Relaxed structures: P-1 Fe3Al2Si3(001) on R-3c Al2O3(0001)

2 cells of Fe3Al2Si3(001) on 3 of Al2O3(0001), with [100] along [1-210]; the film is strained by +4.2% and +0.3% in the plane and −1.0% along its normal. The learned potential PET-MAD placed the film on the substrate, for up to three pairs of terminations. DFT then relaxed up to 6 Å on each side of the interface, with the rest of the substrate held and the rest of the film rigid, and the same atoms of each slab alone.

The interface (80 Al, 48 Fe, 72 O and 48 Si atoms), relaxed in r2SCAN+rVV10:
248
Lattice="4.7491 0 0 -2.3745 12.3384 0 0 0 57.6" pbc="T T F"
Al 0.001 2.742 6.937
Al 2.375 6.855 6.937
Al 0.001 10.968 6.937
O 3.249 0.062 7.129
O 0.804 1.268 7.129
O 3.071 2.781 7.129
O 0.875 4.175 7.129
O 3.178 5.381 7.129
O 0.697 6.894 7.129
O -1.5 8.288 7.129
O 0.804 9.494 7.129
O -1.678 11.007 7.129
Al 2.375 1.37 8.012
Al 0 5.483 8.012
Al 2.375 9.595 8.012
Al 0 0 8.275
Al 2.375 4.112 8.275
Al 0 8.225 8.275
O 1.637 0.089 9.276
O 3.853 1.371 9.277
O 1.634 2.649 9.275
O -0.737 4.202 9.276
O 1.478 5.484 9.277
O -0.74 6.762 9.275
O 1.637 8.314 9.276
O -0.896 9.596 9.277
O 1.634 10.875 9.275
Al 0 2.741 10.151
Al 2.375 6.854 10.151
Al 0 10.967 10.151
Al 2.374 1.371 10.607
Al 0 5.484 10.607
Al 2.374 9.597 10.607
O 0.727 1.482 11.453
O 3.295 2.742 11.453
O 0.727 4.001 11.453
O 3.102 5.595 11.453
O 0.92 6.855 11.453
O 3.102 8.114 11.453
O 0.727 9.708 11.453
O -1.454 10.967 11.453
O 0.727 12.227 11.453
Al 0 0 12.291
Al 2.375 4.113 12.291
Al 0 8.226 12.291
Al 0 2.742 12.774
Al 2.374 6.855 12.774
Al 0 10.967 12.774
O 1.454 0 13.612
O 4.022 1.26 13.612
O 1.647 2.853 13.612
O 3.829 4.113 13.612
O 1.647 5.372 13.612
O -0.727 6.966 13.612
O 1.454 8.226 13.612
O -0.727 9.485 13.612
O 1.647 11.079 13.612
Al 2.374 1.371 14.45
Al 0 5.484 14.45
Al 2.374 9.597 14.45
Al 0 0 14.932
Al 2.375 4.113 14.932
Al 0 8.226 14.932
O 3.102 0.111 15.771
O 0.92 1.371 15.771
O 3.102 2.631 15.771
O 0.727 4.224 15.771
O 3.295 5.484 15.771
O 0.727 6.743 15.771
O 3.102 8.337 15.771
O 0.92 9.597 15.771
O -1.647 10.856 15.771
Al 0 2.742 16.609
Al 2.374 6.855 16.609
Al 0 10.967 16.609
Al 2.374 1.371 17.091
Al 0 5.484 17.091
Al 2.374 9.597 17.091
O 4.022 1.482 17.929
O 1.454 2.742 17.929
O -0.727 4.001 17.929
O 1.647 5.595 17.929
O -0.92 6.855 17.929
O 1.647 8.114 17.929
O -0.727 9.708 17.929
O 1.454 10.967 17.929
O -0.727 12.227 17.929
Al 2.378 4.119 18.744
Al -0.004 8.236 18.763
Al 2.375 12.325 18.772
Al 0.009 2.736 19.245
Al 2.365 6.862 19.247
Al 0.003 10.961 19.275
O 3.292 0.02 20.134
O 0.752 1.254 20.123
O 3.12 2.842 20.078
O 0.907 4.119 20.074
O 3.099 5.37 20.085
O 0.702 6.933 20.092
O -1.475 8.212 20.084
O 0.756 9.497 20.065
O -1.649 11.092 20.126
Al 2.402 1.398 20.984
Al -0.015 5.478 20.982
Al 2.361 9.589 21.082
Al 2.354 4.108 21.333
Al -0.049 8.198 21.349
Al 0.068 0.003 21.405
O -0.874 9.551 22.127
O 1.676 2.65 22.168
O -0.776 4.201 22.216
O 1.457 5.441 22.236
O 1.515 8.356 22.179
O 3.937 1.395 22.315
O -0.829 6.735 22.305
O 1.69 10.983 22.347
O 1.698 0.059 22.44
Al 2.206 6.975 22.888
Al 0.142 2.826 23.017
Al 0.031 10.722 23.045
Al 2.879 0.935 23.775
Al -0.829 5.296 23.754
Fe 2.198 11.443 24.281
Fe 1.467 5.276 24.366
Si 2.412 3.32 24.825
Si -1.306 9.554 24.857
Fe 0.037 3.228 25.427
Fe 1.099 9.533 25.48
Al 2.232 7.068 25.634
Al 0.852 0.816 25.702
Si 0.875 11.694 26.116
Si -0.023 5.465 26.18
Fe 2.187 4.527 26.758
Fe -1.431 10.779 26.751
Si -0.163 8.567 27.011
Si 3.456 2.421 27.078
Si 1.095 2.696 27.472
Si 2.211 8.941 27.453
Fe 2.273 0.63 27.823
Fe -1.265 6.773 27.797
Si 1.115 5.885 28.307
Si 2.222 12.06 28.272
Al 3.434 4.341 28.799
Al -0.152 10.509 28.78
Fe -0.221 1.877 29.067
Fe 0.962 8.049 29.053
Si 2.255 1.696 29.856
Si -1.307 7.865 29.856
Fe -0.08 5.916 30.241
Fe 1.107 12.085 30.241
Al 0.831 3.699 30.288
Al 2.018 9.868 30.288
Fe 3.207 3.47 31.002
Al 2.297 5.687 30.955
Fe -0.355 9.639 31.002
Al -1.265 11.856 30.955
Si 4.434 1.521 31.387
Si 0.872 7.69 31.387
Fe 2.164 1.335 32.186
Fe -1.397 7.505 32.186
Al -0.286 5.042 32.451
Al 0.901 11.211 32.451
Si 2.03 3.499 32.956
Si -1.531 9.668 32.956
Fe -0.334 2.604 33.419
Fe 0.854 8.774 33.419
Si 0.889 0.475 33.784
Si 2.076 6.644 33.784
Si 3.273 0.803 34.187
Si -0.289 6.972 34.187
Fe 0.933 4.845 34.552
Fe 2.121 11.014 34.552
Si 3.318 3.95 35.015
Si -0.244 10.12 35.015
Al 0.885 2.406 35.52
Al 2.073 8.575 35.52
Fe 3.183 6.114 35.785
Fe -0.379 12.283 35.785
Si 0.914 5.928 36.584
Si 2.101 12.097 36.584
Al 3.052 1.762 37.016
Fe 2.141 3.979 36.969
Al -0.51 7.931 37.016
Fe -1.42 10.149 36.969
Fe 0.679 1.533 37.73
Al -0.231 3.75 37.682
Fe 1.866 7.702 37.73
Al 0.957 9.92 37.682
Si 3.094 5.753 38.114
Si -0.468 11.922 38.114
Fe 0.824 5.568 38.914
Fe 2.011 11.737 38.914
Al 1.936 3.105 39.179
Al -1.626 9.274 39.179
Si 4.252 1.562 39.684
Si 0.69 7.731 39.684
Fe 1.887 0.668 40.147
Fe 3.075 6.837 40.147
Si -0.452 4.708 40.512
Si 0.735 10.877 40.512
Si 1.932 5.036 40.915
Si -1.63 11.205 40.915
Fe 3.155 2.908 41.28
Fe -0.407 9.077 41.28
Si 0.79 2.014 41.743
Si 1.977 8.183 41.743
Al 3.107 0.469 42.248
Al -0.455 6.639 42.248
Fe 0.655 4.177 42.513
Fe 1.843 10.347 42.513
Si 3.135 3.991 43.312
Si -0.426 10.161 43.312
Fe -0.386 2.043 43.697
Al 1.712 5.995 43.744
Fe 0.801 8.212 43.697
Al -1.85 12.164 43.744
Al 1.991 1.814 44.41
Al 3.178 7.983 44.41
Fe -0.661 5.766 44.458
Fe 0.526 11.935 44.458
Si 0.566 3.817 44.842
Si 1.753 9.986 44.842
Fe 3.055 3.627 45.643
Fe -0.507 9.796 45.643
Al 4.142 1.185 45.913
Al 0.581 7.354 45.913
Si 2.877 5.801 46.365
Si -0.685 11.97 46.365
Fe 0.567 4.888 46.867
Fe 1.755 11.057 46.867
Si 1.808 2.745 47.236
Si 2.995 8.914 47.236
Si -0.562 3.119 47.681
Si 0.625 9.288 47.681
Fe 0.652 0.934 47.953
Fe 1.839 7.104 47.953
Si 2.967 0.007 48.431
Si -0.595 6.176 48.431
Al 1.955 4.573 49.104
Al -1.607 10.742 49.104
Fe 2.908 2.207 49.221
Fe -0.654 8.376 49.221
Si 0.685 2.184 49.954
Si 1.872 8.353 49.954
Fe 1.733 0.17 50.304
Fe 2.921 6.339 50.304
Al 4.109 0.225 50.698
Al 0.547 6.394 50.698

The strained slab of P-1 Fe3Al2Si3(001) alone (32 Al, 48 Fe and 48 Si atoms), relaxed in r2SCAN+rVV10:
128
Lattice="4.7491 0 0 -2.3745 12.3384 0 0 0 40.32" pbc="T T F"
Al 3.516 5.162 6.768
Al -0.046 11.331 6.768
Fe 1.127 5.326 7.178
Fe 2.314 11.496 7.178
Si 2.146 3.283 7.566
Si -1.416 9.453 7.566
Fe -0.089 3.269 8.269
Fe 1.099 9.438 8.269
Al 0.981 0.862 8.432
Al 2.168 7.031 8.432
Si -0.133 5.445 9.068
Si 1.054 11.615 9.068
Fe 2.168 4.529 9.543
Fe -1.394 10.698 9.543
Si 3.389 2.364 9.833
Si -0.173 8.533 9.833
Si 1.025 2.718 10.258
Si 2.212 8.887 10.258
Fe 2.259 0.588 10.641
Fe 3.446 6.758 10.641
Si 1.121 5.865 11.127
Si 2.308 12.035 11.127
Al 3.428 4.301 11.593
Al -0.134 10.47 11.593
Fe -0.233 1.86 11.866
Fe 0.954 8.029 11.866
Si 2.258 1.667 12.667
Si -1.304 7.837 12.667
Al 0.834 3.671 13.098
Fe -0.076 5.888 13.052
Al 2.021 9.84 13.098
Fe 1.111 12.057 13.052
Fe 3.21 3.441 13.813
Al 2.301 5.659 13.765
Fe -0.352 9.611 13.813
Al -1.261 11.828 13.765
Si 4.438 1.493 14.197
Si 0.876 7.662 14.197
Fe 2.168 1.307 14.997
Fe -1.394 7.476 14.997
Al -0.282 5.013 15.262
Al 0.905 11.183 15.262
Si 2.034 3.471 15.766
Si -1.528 9.64 15.766
Fe -0.33 2.576 16.23
Fe 0.857 8.745 16.23
Si 0.892 0.447 16.595
Si 2.079 6.616 16.595
Si 3.276 0.775 16.997
Si -0.286 6.944 16.997
Fe 0.937 4.817 17.363
Fe 2.124 10.986 17.363
Si 3.321 3.922 17.826
Si -0.241 10.091 17.826
Al 0.889 2.378 18.331
Al 2.076 8.547 18.331
Fe 3.186 6.086 18.596
Fe -0.375 12.255 18.596
Si 0.918 5.9 19.395
Si 2.105 12.069 19.395
Al 3.055 1.734 19.826
Fe 2.145 3.951 19.78
Al -0.506 7.903 19.826
Fe -1.417 10.12 19.78
Fe 0.683 1.505 20.541
Al -0.227 3.722 20.493
Fe 1.87 7.674 20.541
Al 0.96 9.891 20.493
Si 3.097 5.725 20.925
Si -0.465 11.894 20.925
Fe 0.828 5.54 21.725
Fe 2.015 11.709 21.725
Al 1.939 3.077 21.989
Al -1.623 9.246 21.989
Si 4.255 1.534 22.494
Si 0.694 7.703 22.494
Fe 1.891 0.64 22.957
Fe 3.078 6.809 22.957
Si -0.448 4.68 23.323
Si 0.739 10.849 23.323
Si 1.935 5.008 23.725
Si -1.626 11.177 23.725
Fe 3.158 2.88 24.091
Fe -0.404 9.049 24.091
Si 0.794 1.986 24.554
Si 1.981 8.155 24.554
Al 3.11 0.441 25.059
Al -0.452 6.611 25.059
Fe 0.659 4.149 25.323
Fe 1.846 10.318 25.323
Si 3.139 3.963 26.123
Si -0.423 10.133 26.123
Fe -0.383 2.015 26.507
Fe 0.804 8.184 26.507
Al 1.715 5.967 26.554
Al -1.847 12.136 26.554
Al 1.994 1.785 27.221
Al 3.182 7.955 27.221
Fe -0.658 5.737 27.268
Fe 0.529 11.907 27.268
Si 0.57 3.788 27.653
Si 1.757 9.958 27.653
Fe 3.058 3.598 28.454
Fe -0.503 9.768 28.454
Al 4.146 1.157 28.724
Al 0.584 7.326 28.724
Si 2.881 5.773 29.176
Si -0.681 11.942 29.176
Fe 0.571 4.859 29.678
Fe 1.758 11.029 29.678
Si 1.811 2.717 30.047
Si 2.998 8.886 30.047
Si -0.559 3.091 30.492
Si 0.629 9.26 30.492
Fe 0.655 0.906 30.764
Fe 1.843 7.075 30.764
Si -0.592 6.148 31.242
Si 0.596 12.318 31.242
Al 1.958 4.544 31.915
Al -1.604 10.714 31.915
Fe 2.911 2.179 32.031
Fe -0.651 8.348 32.031
Si 0.688 2.156 32.765
Si 1.876 8.325 32.765
Fe 1.737 0.141 33.115
Fe 2.924 6.311 33.115
Al 4.112 0.197 33.509
Al 0.551 6.366 33.509
